Relaxed crystal structures

Y4Pd12P (Im-3m), relaxed in r2SCAN:
{"group": "Im-3m", "cell": {"a": 8.357}, "sites": [["Y", "8c", 0.25, 0.25, 0.25], ["Pd", "12d", 0.25, 0, 0.5], ["Pd", "12e", 0.2752, 0, 0], ["P", "2a", 0, 0, 0]]}

Cu4BiP10 (R3m), relaxed in r2SCAN:
{"group": "R3m", "cell": {"a": 7.329, "c": 17.776}, "sites": [["Cu", "3a", 0, 0, 0], ["Cu", "9b", 0.1531, 0.8469, 0.2082], ["Bi", "3a", 0, 0, 0.4432], ["P", "3a", 0, 0, 0.8729], ["P", "9b", 0.1618, 0.8382, 0.8306], ["P", "9b", 0.1636, 0.8364, 0.7075], ["P", "9b", 0.171, 0.829, 0.3329]]}

Ca2Ni6P3 (P-62m), relaxed in r2SCAN:
{"group": "P-62m", "cell": {"a": 6.766, "c": 3.88}, "sites": [["Ca", "2c", "1/3", "2/3", 0], ["Ni", "3f", 0.2008, 0, 0], ["Ni", "3g", 0.7051, 0, 0.5], ["P", "3g", 0.3609, 0, 0.5]]}

Zr4PTe5 (C2/m), relaxed in r2SCAN:
{"group": "C2/m", "cell": {"a": 17.595, "b": 3.89, "c": 8.099, "beta": 102.22}, "sites": [["Zr", "4i", 0.1488, 0, 0.0718], ["Zr", "4i", 0.4988, 0, 0.2184], ["P", "2a", 0, 0, 0], ["Te", "2c", 0, 0, 0.5], ["Te", "4i", 0.3284, 0, 0.1815], ["Te", "4i", 0.3349, 0, 0.6612]]}

ZrPd2P2 (P-3m1), relaxed in r2SCAN:
{"group": "P-3m1", "cell": {"a": 3.904, "c": 6.272}, "sites": [["Zr", "1a", 0, 0, 0], ["Pd", "2d", "1/3", "2/3", 0.3586], ["P", "2d", "1/3", "2/3", 0.7585]]}

MgNi3Rh3P4 (P-6m2), relaxed in r2SCAN:
{"group": "P-6m2", "cell": {"a": 6.848, "c": 3.456}, "sites": [["Mg", "1a", 0, 0, 0], ["Ni", "3k", 0.1908, 0.8092, 0.5], ["Rh", "3j", 0.5289, 0.4711, 0], ["P", "1c", "1/3", "2/3", 0], ["P", "3k", 0.8204, 0.1796, 0.5]]}

MgNi3Rh3P4 (P-6m2), relaxed in PBEsol:
{"group": "P-6m2", "cell": {"a": 6.818, "c": 3.44}, "sites": [["Mg", "1a", 0, 0, 0], ["Ni", "3k", 0.1922, 0.8078, 0.5], ["Rh", "3j", 0.5293, 0.4707, 0], ["P", "1c", "1/3", "2/3", 0], ["P", "3k", 0.819, 0.181, 0.5]]}
